Relaxed structures from a DFT study of Al on V's site paired with one V vacancy in Al3V (I4/mmm)

They can include metastable forms and reference structures, such as a clean host or a free molecule. Learned potentials proposed many of the starting structures, and made any amorphous part.

A periodic cell (Al82V25), relaxed in r2SCAN:
107
Lattice="0 -11.2342 0 -11.2342 0 0 5.6171 -5.6171 -12.3617" pbc="T T T"
V -1.872 -13.103 -12.354
Al 3.736 -11.224 -12.358
V -5.612 -13.093 -12.329
Al -3.743 -11.235 -12.336
V -5.609 -9.365 -12.32
V -1.88 -9.362 -12.331
Al -5.633 -14.99 -10.3
Al -1.853 -14.993 -10.313
Al 1.873 -14.988 -10.315
Al -3.74 -13.16 -10.312
Al 0.014 -13.125 -10.312
Al 3.733 -13.12 -10.301
Al -5.666 -11.23 -10.299
Al -1.818 -11.237 -10.309
Al 1.874 -11.226 -10.3
Al -3.745 -9.315 -10.296
Al 0.009 -9.347 -10.302
Al 3.738 -9.345 -10.289
Al -5.631 -7.485 -10.289
Al -1.86 -7.479 -10.301
Al 1.872 -7.484 -10.311
Al -3.746 -5.612 -10.306
Al 0.008 -5.615 -10.321
Al 3.739 -5.617 -10.311
Al -3.736 -11.273 -8.258
V 0.017 -7.467 -8.252
V -3.745 -3.762 -8.255
V 0.025 -3.765 -8.265
V 3.721 -3.764 -8.253
Al -1.825 -13.154 -8.235
Al -5.659 -13.147 -8.223
Al 1.871 -13.114 -8.243
V 0.021 -11.237 -8.248
V 3.725 -11.23 -8.23
Al -5.643 -9.337 -8.183
Al -1.841 -9.336 -8.203
Al 1.872 -9.347 -8.233
V -3.748 -7.468 -8.223
V 3.731 -7.472 -8.235
Al -5.629 -5.614 -8.238
Al -1.859 -5.61 -8.245
Al 1.874 -5.623 -8.246
Al -7.509 -13.113 -6.18
Al -3.735 -13.134 -6.152
Al 0.01 -13.121 -6.176
Al -5.614 -11.256 -6.161
Al -1.87 -11.26 -6.191
Al 1.848 -11.241 -6.163
Al -7.527 -9.355 -6.17
Al -3.71 -9.381 -6.184
Al 0.027 -9.346 -6.209
Al -5.614 -7.45 -6.172
Al 1.863 -7.476 -6.157
Al -1.856 -7.436 -6.219
Al -7.502 -5.617 -6.169
Al -3.746 -5.6 -6.173
Al 0.015 -5.612 -6.174
Al -5.633 -3.751 -6.184
Al -1.856 -3.756 -6.193
Al 1.869 -3.751 -6.183
V -5.629 -13.106 -4.137
Al -7.546 -11.253 -4.13
V -3.682 -11.207 -4.143
Al -0.101 -11.17 -4.125
Al -5.533 -9.377 -4.135
V 1.813 -9.361 -4.109
Al -0.087 -7.55 -4.114
Al -7.525 -7.474 -4.109
Al -3.623 -7.51 -4.139
V -5.618 -5.602 -4.11
V -1.857 -5.612 -4.112
V 1.848 -5.611 -4.1
Al 0.01 -3.754 -4.116
Al -7.511 -3.746 -4.115
Al -3.736 -3.74 -4.125
V -1.838 -1.905 -4.131
V 1.845 -1.878 -4.114
Al -5.605 -11.271 -2.096
Al -1.877 -11.265 -2.063
Al -9.386 -11.242 -2.078
Al -7.523 -9.36 -2.066
Al -3.702 -9.379 -2.065
Al -9.376 -7.476 -2.066
Al -5.613 -7.452 -2.06
Al -7.502 -5.612 -2.055
Al -3.744 -5.603 -2.071
Al 0.012 -5.607 -2.052
Al -5.623 -3.742 -2.057
Al -7.506 -1.872 -2.062
Al -3.738 -1.875 -2.109
Al 0.005 -1.88 -2.061
Al 0.016 -9.351 -2.034
Al -1.857 -7.44 -2.021
Al -9.366 -3.746 -2.044
Al -1.867 -3.747 -2.047
Al -5.618 -9.363 -0.051
V -7.479 -11.231 -0.027
V -3.746 -11.234 -0.032
V -0.014 -11.234 -0.011
Al -9.366 -9.37 -0.012
Al -1.865 -9.362 -0.037
V -3.741 -7.5 -0.033
Al -5.604 -5.612 -0.004
V -3.745 -3.733 -0.004
Al -9.365 -1.857 0.001
Al -5.615 -1.873 -0.02
Al -1.873 -1.875 -0.012

A periodic cell (Al82V25), relaxed in r2SCAN:
107
Lattice="0 -11.2342 0 -11.2342 0 0 5.6171 -5.6171 -12.3617" pbc="T T T"
V -1.866 -13.101 -12.354
V 5.609 -13.101 -12.354
Al 0.004 -11.219 -12.358
Al 3.739 -11.219 -12.358
Al -3.745 -7.467 -12.356
Al -3.745 -11.247 -12.334
V -5.592 -9.369 -12.306
V -1.899 -9.37 -12.306
V 1.872 -9.343 -12.348
Al -0.026 -7.505 -12.349
Al 3.769 -7.505 -12.348
Al -5.642 -14.985 -10.315
Al -1.849 -14.985 -10.315
Al 1.872 -14.989 -10.321
Al -3.745 -13.16 -10.311
Al 0.02 -13.117 -10.31
Al 3.723 -13.117 -10.31
Al -5.663 -11.236 -10.301
Al -1.828 -11.236 -10.301
Al 1.872 -11.21 -10.295
Al -3.745 -9.307 -10.299
Al -0.013 -9.343 -10.269
Al 3.756 -9.343 -10.269
Al -5.62 -7.473 -10.285
Al -1.871 -7.473 -10.285
Al 1.872 -7.494 -10.304
Al -3.745 -5.597 -10.313
Al 0.008 -5.616 -10.315
Al 3.735 -5.616 -10.315
V -3.745 -14.983 -8.26
V -3.745 -7.417 -8.266
V 0.036 -3.767 -8.275
V 3.707 -3.767 -8.275
Al -5.673 -13.156 -8.24
Al -1.818 -13.156 -8.24
Al 1.872 -13.099 -8.238
Al -3.745 -11.255 -8.242
V -7.488 -11.211 -8.225
V -0.003 -11.211 -8.225
Al -5.593 -9.315 -8.168
Al -1.898 -9.315 -8.168
Al 1.872 -9.342 -8.215
V -7.486 -7.478 -8.228
V -0.005 -7.478 -8.228
Al -5.634 -5.596 -8.24
Al -1.857 -5.596 -8.24
Al 1.872 -5.638 -8.235
Al -3.745 -13.179 -6.202
Al -7.513 -13.091 -6.187
Al 0.022 -13.091 -6.187
Al -5.539 -11.272 -6.156
Al -1.952 -11.272 -6.156
Al 1.872 -11.214 -6.165
Al -7.475 -9.348 -6.164
Al -0.016 -9.348 -6.164
Al -5.502 -7.485 -6.178
Al -1.989 -7.485 -6.178
Al -7.482 -5.648 -6.171
Al -0.008 -5.648 -6.171
Al -3.745 -5.533 -6.186
Al 1.872 -3.764 -6.205
Al -5.676 -3.744 -6.19
Al -1.815 -3.744 -6.19
Al 1.872 -7.491 -6.145
Al -5.184 -9.456 -4.273
Al -2.306 -9.456 -4.273
Al -7.504 -11.229 -4.135
Al 0.014 -11.229 -4.135
V -9.362 -9.348 -4.113
Al -7.439 -7.494 -4.128
Al -0.051 -7.494 -4.128
Al -3.745 -7.252 -4.118
V -9.362 -5.615 -4.104
V -5.648 -5.512 -4.104
V -1.843 -5.512 -4.104
Al -7.549 -3.752 -4.125
Al 0.058 -3.752 -4.125
Al -3.745 -3.645 -4.111
V -9.362 -1.88 -4.115
V -5.735 -1.919 -4.122
V -1.756 -1.919 -4.122
V -3.745 -11.613 -4.013
Al -5.637 -11.31 -2.088
Al -1.854 -11.31 -2.088
Al -9.362 -11.223 -2.083
Al -3.745 -9.39 -2.05
Al -7.495 -9.347 -2.083
Al 0.004 -9.347 -2.083
Al -9.362 -7.482 -2.088
Al -5.599 -7.433 -2.08
Al -1.892 -7.433 -2.08
Al -7.509 -5.62 -2.056
Al 0.019 -5.62 -2.056
Al -3.745 -5.533 -2.053
Al -7.535 -1.88 -2.05
Al 0.044 -1.88 -2.05
Al -9.362 -3.762 -2.026
Al -5.674 -3.742 -2.039
Al -1.817 -3.742 -2.039
Al -3.745 -1.955 -1.996
V -3.745 -11.249 -0.072
V -7.472 -11.222 -0.032
V -0.019 -11.222 -0.032
Al -9.362 -9.362 -0.029
Al -5.62 -9.359 -0.037
Al -1.87 -9.359 -0.037
V -3.745 -7.492 -0.043

A periodic cell (Al82V25), relaxed in r2SCAN:
107
Lattice="0 -11.2342 0 -11.2342 0 0 5.6171 -5.6171 -12.3617" pbc="T T T"
Al -0.011 -14.998 -12.354
Al 3.747 -11.232 -12.353
V -1.879 -13.106 -12.329
V 1.871 -13.113 -12.349
Al 0.005 -11.242 -12.347
V -5.601 -9.372 -12.345
V -1.871 -9.367 -12.333
V 1.864 -9.382 -12.326
Al -1.879 -11.242 -10.358
Al -5.63 -14.995 -10.306
Al -1.872 -15.011 -10.294
Al 1.888 -14.983 -10.293
Al -3.736 -13.169 -10.3
Al -0.018 -13.161 -10.274
Al 3.754 -13.123 -10.275
Al -5.638 -11.231 -10.314
Al 1.906 -11.235 -10.288
Al -3.741 -9.283 -10.328
Al -0.006 -9.302 -10.294
Al 3.752 -9.348 -10.284
Al -5.63 -7.462 -10.32
Al 1.893 -7.48 -10.301
Al -1.867 -7.447 -10.318
Al -3.75 -5.614 -10.327
Al 0.02 -5.615 -10.311
Al 3.742 -5.612 -10.317
Al -3.683 -11.171 -8.258
V -7.481 -7.467 -8.25
V -3.762 -7.408 -8.298
V 0.047 -7.428 -8.264
V -3.764 -3.801 -8.251
Al -1.902 -13.185 -8.157
Al -5.607 -13.143 -8.216
Al 1.885 -13.12 -8.205
V -7.446 -11.226 -8.234
Al -0.153 -11.209 -8.175
Al -5.623 -9.296 -8.249
Al 1.903 -9.339 -8.219
Al -1.889 -9.227 -8.207
Al -5.631 -5.617 -8.237
Al -1.866 -5.617 -8.245
Al 1.898 -5.612 -8.232
V -7.48 -3.759 -8.246
V 0.018 -3.786 -8.245
V -2.021 -10.996 -6.269
Al -7.442 -13.094 -6.182
Al -0.087 -13.098 -6.165
Al 1.927 -11.241 -6.16
Al -7.452 -9.353 -6.181
Al 0.008 -9.32 -6.19
Al -5.503 -7.6 -6.178
Al -1.977 -7.528 -6.215
Al 1.902 -7.481 -6.18
Al 0.003 -5.654 -6.18
Al -7.443 -5.642 -6.172
Al -3.775 -5.633 -6.179
Al -1.873 -3.811 -6.175
Al -5.604 -3.738 -6.175
Al 1.878 -3.742 -6.179
Al -3.677 -13.111 -6.15
Al -5.524 -11.144 -6.146
Al -0.059 -11.245 -4.264
Al -3.728 -11.279 -4.192
Al -1.957 -9.346 -4.154
Al -7.475 -11.251 -4.12
V -9.332 -9.362 -4.125
V -5.643 -9.37 -4.063
Al -7.476 -7.489 -4.125
Al 0.055 -7.467 -4.138
Al -3.827 -7.447 -4.098
V -1.882 -5.66 -4.105
V -9.336 -5.609 -4.106
V -5.636 -5.6 -4.091
Al -3.75 -3.763 -4.12
Al 0.01 -3.764 -4.14
Al -7.487 -3.739 -4.132
V -1.873 -1.952 -4.096
V -5.622 -1.899 -4.107
V 1.877 -1.88 -4.134
Al -5.615 -11.258 -2.066
Al -9.369 -11.249 -2.101
Al -7.488 -9.384 -2.057
Al 0.031 -9.385 -2.085
Al -9.348 -7.488 -2.068
Al -7.491 -5.61 -2.058
Al 0.016 -5.62 -2.065
Al -1.868 -3.762 -2.055
Al -9.361 -3.749 -2.063
Al -7.489 -1.872 -2.059
Al -3.752 -1.891 -2.069
Al 0.004 -1.879 -2.092
Al -1.876 -11.296 -2.047
Al -3.8 -9.382 -2.044
Al -5.641 -7.485 -2.042
Al -1.876 -7.453 -2.037
Al -3.763 -5.613 -2.046
Al -5.623 -3.752 -2.048
V -3.73 -11.237 -0.022
V -0.016 -11.229 -0.047
Al -9.354 -9.385 -0.016
Al -1.873 -9.362 -0.017
V 0.003 -7.502 -0.008
Al -9.368 -5.625 -0.003
Al -9.365 -1.857 -0.027
Al -5.61 -1.867 -0.005
Al -1.871 -1.894 -0.007
V -7.489 -0.007 -0.014

A periodic cell (Al82V25), relaxed in r2SCAN:
107
Lattice="0 -11.2342 0 -11.2342 0 0 5.6171 -5.6171 -12.3617" pbc="T T T"
Al 0.008 -11.23 -12.351
Al 3.75 -11.236 -12.359
V -5.611 -9.362 -12.352
V -5.609 -13.107 -12.337
V -1.865 -13.098 -12.315
V 1.864 -13.103 -12.342
Al -3.753 -11.235 -12.35
V -1.874 -9.364 -12.338
Al -5.631 -14.994 -10.3
Al -1.871 -15.015 -10.304
Al 1.89 -14.993 -10.303
Al -3.746 -13.166 -10.301
Al 0.008 -13.164 -10.305
Al 3.747 -13.119 -10.285
Al -5.643 -11.229 -10.29
Al -1.867 -11.228 -10.323
Al 1.905 -11.232 -10.304
Al -3.742 -9.292 -10.312
Al 0.008 -9.281 -10.328
Al 3.741 -9.343 -10.292
Al -5.634 -7.476 -10.311
Al 1.888 -7.464 -10.32
Al -1.868 -7.445 -10.319
Al -3.761 -5.619 -10.316
Al 0.016 -5.613 -10.324
Al 3.747 -5.617 -10.319
V -3.77 -7.455 -8.253
V 3.742 -7.471 -8.252
V 0.023 -7.403 -8.32
Al -1.866 -13.227 -8.234
Al -5.634 -13.133 -8.223
Al 1.892 -13.132 -8.228
Al -3.607 -11.205 -8.227
Al -0.084 -11.193 -8.236
V 3.739 -11.225 -8.245
Al -5.642 -9.328 -8.238
Al 1.862 -9.315 -8.238
Al -1.824 -9.221 -8.228
Al -5.637 -5.623 -8.229
Al -1.871 -5.625 -8.229
Al 1.89 -5.622 -8.234
V -3.766 -3.793 -8.238
V 0.025 -3.781 -8.242
V 3.743 -3.772 -8.238
Al -7.516 -13.098 -6.19
Al -3.72 -13.147 -6.175
Al 0.003 -13.139 -6.17
Al -5.647 -11.227 -6.189
Al 1.837 -11.144 -6.167
Al -7.506 -9.339 -6.19
Al -3.738 -9.282 -6.16
Al -1.728 -7.591 -6.174
Al 1.734 -7.626 -6.187
Al -5.636 -7.472 -6.177
Al -7.544 -5.667 -6.168
Al -3.71 -5.665 -6.17
Al 0.018 -5.638 -6.173
Al -5.634 -3.779 -6.175
Al -1.862 -3.781 -6.175
Al 1.879 -3.76 -6.176
Al -1.788 -11.111 -6.149
V -1.864 -13.097 -4.16
Al 0.01 -11.161 -4.166
V 1.86 -13.107 -4.131
Al -7.486 -11.24 -4.132
Al -3.756 -11.236 -4.145
V -9.311 -9.372 -4.076
V -5.616 -9.357 -4.133
V -1.938 -9.367 -4.089
Al 0 -7.564 -4.129
Al -7.497 -7.495 -4.124
Al -3.749 -7.476 -4.114
V -9.368 -5.637 -4.095
V -5.628 -5.622 -4.099
V -1.859 -5.634 -4.101
Al -7.499 -3.752 -4.13
Al -3.739 -3.765 -4.13
Al 0.004 -3.762 -4.118
V -5.611 -1.88 -4.14
Al -9.361 -11.229 -2.071
Al -5.613 -11.237 -2.071
Al -1.878 -11.227 -2.071
Al -7.484 -9.37 -2.062
Al -3.75 -9.367 -2.065
Al 0 -9.371 -2.063
Al -9.359 -7.497 -2.056
Al -5.618 -7.482 -2.056
Al -1.877 -7.495 -2.055
Al -7.494 -5.618 -2.056
Al -3.744 -5.617 -2.057
Al 0.004 -5.636 -2.065
Al -9.372 -3.752 -2.06
Al -5.616 -3.752 -2.068
Al -1.862 -3.753 -2.062
Al -7.492 -1.873 -2.072
Al -3.742 -1.872 -2.075
Al 0 -1.856 -2.081
V -7.489 -11.233 -0.022
V -3.735 -11.233 -0.029
V -0.009 -11.235 -0.019
Al -9.364 -9.373 -0.009
Al -5.612 -9.373 -0.014
Al -1.872 -9.358 -0.007
V -3.747 -3.744 0
Al -9.368 -1.858 -0.019
Al -5.612 -1.859 -0.023
Al -1.87 -1.874 -0.016

A periodic cell (Al82V25), relaxed in r2SCAN:
107
Lattice="0 -11.2342 0 -11.2342 0 0 5.6171 -5.6171 -12.3617" pbc="T T T"
Al -3.754 -11.229 -12.35
V -5.611 -9.355 -12.352
V 1.872 -9.353 -12.355
V -5.608 -13.102 -12.345
V -1.864 -13.093 -12.312
V 1.867 -13.099 -12.341
Al 0.011 -11.227 -12.348
V -1.874 -9.353 -12.334
Al -5.632 -14.995 -10.309
Al -1.867 -15.005 -10.298
Al 1.89 -14.984 -10.295
Al -3.745 -13.17 -10.31
Al 0 -13.153 -10.3
Al 3.751 -13.117 -10.288
Al -5.641 -11.225 -10.307
Al -1.876 -11.201 -10.309
Al 1.911 -11.216 -10.289
Al -3.757 -9.285 -10.322
Al 0.015 -9.282 -10.334
Al 3.751 -9.341 -10.29
Al -5.635 -7.466 -10.318
Al -1.875 -7.454 -10.315
Al 1.899 -7.479 -10.305
Al -3.753 -5.609 -10.319
Al 0.016 -5.611 -10.305
Al 3.741 -5.609 -10.319
Al -3.712 -11.257 -8.258
V 3.75 -7.463 -8.252
V -3.783 -7.437 -8.256
Al -5.642 -13.159 -8.226
Al -1.881 -13.217 -8.192
Al 1.911 -13.124 -8.215
V -7.447 -11.237 -8.247
Al -0.077 -11.213 -8.226
Al -5.63 -9.313 -8.247
Al 1.883 -9.35 -8.197
Al -1.87 -9.242 -8.232
V 0.032 -7.443 -8.235
Al -5.636 -5.618 -8.241
Al -1.873 -5.614 -8.229
Al 1.897 -5.618 -8.224
V -3.767 -3.789 -8.243
V 0.03 -3.771 -8.232
V 3.742 -3.773 -8.241
V -0.07 -9.402 -6.339
Al -3.75 -13.181 -6.154
Al -7.498 -13.109 -6.176
Al -1.871 -11.278 -6.169
Al -5.636 -11.245 -6.168
Al 1.877 -11.203 -6.17
Al -7.468 -9.35 -6.205
Al -3.73 -9.308 -6.193
Al -5.617 -7.468 -6.169
Al -1.845 -7.458 -6.212
Al 1.838 -7.531 -6.162
Al -7.508 -5.647 -6.163
Al -3.749 -5.628 -6.16
Al -5.641 -3.776 -6.168
Al -1.869 -3.784 -6.164
Al 1.893 -3.761 -6.162
Al 0.019 -13.164 -6.13
Al 0.022 -5.614 -6.143
Al -0.075 -11.125 -4.243
Al -0.09 -7.625 -4.211
Al -7.497 -11.235 -4.134
Al -3.692 -11.206 -4.14
V -5.576 -9.362 -4.138
V 1.875 -9.362 -4.135
Al -7.492 -7.496 -4.121
Al -3.681 -7.519 -4.116
V -9.361 -5.633 -4.094
V -5.625 -5.626 -4.096
V -1.872 -5.618 -4.095
Al -7.494 -3.753 -4.109
Al -3.753 -3.766 -4.106
Al 0.011 -3.764 -4.097
V -5.616 -1.877 -4.132
V -1.891 -1.898 -4.125
V 1.87 -1.881 -4.117
Al -1.863 -11.26 -2.064
Al -9.375 -11.237 -2.095
Al -5.61 -11.237 -2.081
Al -7.486 -9.369 -2.062
Al -9.373 -7.483 -2.078
Al -5.613 -7.478 -2.064
Al -3.75 -5.616 -2.058
Al 0.01 -5.629 -2.075
Al -9.367 -3.748 -2.051
Al -5.62 -3.748 -2.054
Al -7.49 -1.863 -2.063
Al -3.75 -1.873 -2.072
Al 0.005 -1.862 -2.092
Al -3.761 -9.361 -2.048
Al 0.022 -9.362 -2.045
Al -1.86 -7.462 -2.048
Al -7.492 -5.623 -2.048
Al -1.867 -3.749 -2.049
V -7.483 -11.227 -0.013
V -3.732 -11.223 -0.029
V -0.011 -11.224 -0.03
Al -9.357 -9.368 -0.021
Al -5.614 -9.365 -0.013
Al -1.872 -9.352 -0.043
Al -1.866 -5.608 -0.007
Al -5.607 -1.854 -0.015
Al -1.868 -1.872 -0.02
Al -9.371 -1.849 -0.023

A periodic cell (Al82V25), relaxed in r2SCAN:
107
Lattice="0 -11.2342 0 -11.2342 0 0 5.6171 -5.6171 -12.3617" pbc="T T T"
V -5.612 -13.106 -12.36
Al -3.752 -11.23 -12.354
Al 0.011 -11.228 -12.355
Al 3.754 -11.219 -12.352
Al 3.749 -7.506 -12.356
V -1.861 -13.089 -12.313
V -5.6 -9.362 -12.334
V -1.871 -9.353 -12.337
V 1.863 -9.363 -12.341
Al -5.642 -14.998 -10.309
Al -1.868 -15.017 -10.314
Al 1.893 -14.98 -10.299
Al -3.76 -13.175 -10.319
Al 0.003 -13.155 -10.309
Al 3.747 -13.111 -10.284
Al -5.631 -11.225 -10.29
Al -1.882 -11.207 -10.334
Al 1.892 -11.214 -10.274
Al -3.74 -9.28 -10.308
Al -0.004 -9.282 -10.323
Al 3.736 -9.349 -10.266
Al -5.638 -7.473 -10.308
Al 1.885 -7.485 -10.289
Al -1.873 -7.438 -10.315
Al -3.763 -5.609 -10.319
Al 0.024 -5.608 -10.314
Al 3.732 -5.615 -10.317
V -3.786 -7.414 -8.267
V 0.016 -7.409 -8.256
V -3.779 -3.806 -8.257
Al -1.897 -13.269 -8.245
Al -5.628 -13.143 -8.234
Al 1.891 -13.103 -8.216
V -7.464 -11.233 -8.245
Al -3.599 -11.25 -8.223
Al -0.201 -11.221 -8.213
Al -5.624 -9.321 -8.248
Al -1.859 -9.194 -8.219
V 3.728 -7.479 -8.244
Al -5.653 -5.617 -8.236
Al -1.867 -5.606 -8.233
Al 1.889 -5.614 -8.221
V 0.027 -3.758 -8.247
V 3.734 -3.761 -8.248
Al 1.796 -9.371 -8.15
Al -7.499 -13.101 -6.191
Al -3.661 -13.117 -6.17
Al -5.615 -11.244 -6.199
Al 1.861 -11.194 -6.156
V -0.247 -9.563 -6.181
Al -7.468 -9.356 -6.206
Al -3.654 -9.354 -6.22
Al 1.793 -7.577 -6.179
Al -5.604 -7.485 -6.188
Al -1.813 -7.443 -6.195
Al -7.525 -5.637 -6.171
Al -3.749 -5.617 -6.178
Al 0.036 -5.589 -6.162
Al -1.86 -3.768 -6.161
Al -5.622 -3.744 -6.184
Al 1.861 -3.705 -6.175
Al -0.103 -13.037 -6.146
Al -3.754 -11.311 -4.157
Al 0.026 -11.251 -4.171
Al 0.016 -7.526 -4.206
Al -7.484 -11.244 -4.144
V -9.322 -9.375 -4.106
V -5.569 -9.375 -4.15
Al -1.864 -9.417 -4.145
Al -7.487 -7.495 -4.144
Al -3.756 -7.426 -4.142
V -9.349 -5.614 -4.1
V -5.638 -5.608 -4.106
V -1.862 -5.586 -4.094
Al -3.756 -3.761 -4.119
Al -7.494 -3.746 -4.131
Al 0.022 -3.748 -4.109
V -9.341 -1.897 -4.101
V -5.623 -1.888 -4.14
V -1.877 -1.933 -4.086
Al -1.861 -11.293 -2.052
Al -9.353 -11.248 -2.077
Al -5.607 -11.246 -2.082
Al -7.48 -9.37 -2.069
Al -3.768 -9.368 -2.061
Al -9.355 -7.481 -2.076
Al -5.615 -7.476 -2.073
Al -1.847 -7.445 -2.067
Al -7.489 -5.619 -2.058
Al -3.75 -5.606 -2.057
Al 0.022 -5.616 -2.069
Al -5.626 -3.751 -2.056
Al -9.352 -3.748 -2.05
Al -7.482 -1.87 -2.062
Al -3.747 -1.894 -2.062
Al 0.017 -1.883 -2.063
Al 0.057 -9.363 -2.039
Al -1.861 -3.753 -2.044
V -7.473 -11.224 -0.019
V -3.723 -11.222 -0.047
V -0.012 -11.229 -0.031
Al -9.352 -9.37 -0.014
Al -5.612 -9.366 -0.012
Al -1.868 -9.353 -0.02
V -3.741 -7.487 -0.006
Al -9.361 -1.851 -0.011
Al -5.605 -1.855 -0.01
